Relaxed structures: NbWMo4

In NbWMo4, every W atom was replaced by Ti, Co or Ta. Each began in the structure of NbWMo4, and the atoms and the lattice relaxed within its symmetry.

NbCoMo4 (Cmmm), spin-polarized, relaxed in PBEsol:
{"group": "Cmmm", "cell": {"a": 4.414, "b": 9.299, "c": 4.37}, "sites": [["Co", "2c", 0, 0.5, 0.5], ["Mo", "4i", 0, 0.3312, 0], ["Mo", "4j", 0, 0.1699, 0.5], ["Nb", "2a", 0, 0, 0]]}

NbCoMo4 (Cmmm), held on the lattice of NbWMo4, spin-polarized, relaxed in r2SCAN:
{"group": "Cmmm", "cell": {"a": 4.488, "b": 9.526, "c": 4.494}, "sites": [["Co", "2c", 0, 0.5, 0.5], ["Mo", "4i", 0, 0.3305, 0], ["Mo", "4j", 0, 0.1711, 0.5], ["Nb", "2a", 0, 0, 0]]}

NbCoMo4 (Cmmm), held on the lattice of NbWMo4, spin-polarized, relaxed in PBEsol:
{"group": "Cmmm", "cell": {"a": 4.458, "b": 9.461, "c": 4.465}, "sites": [["Co", "2c", 0, 0.5, 0.5], ["Mo", "4i", 0, 0.3302, 0], ["Mo", "4j", 0, 0.1708, 0.5], ["Nb", "2a", 0, 0, 0]]}
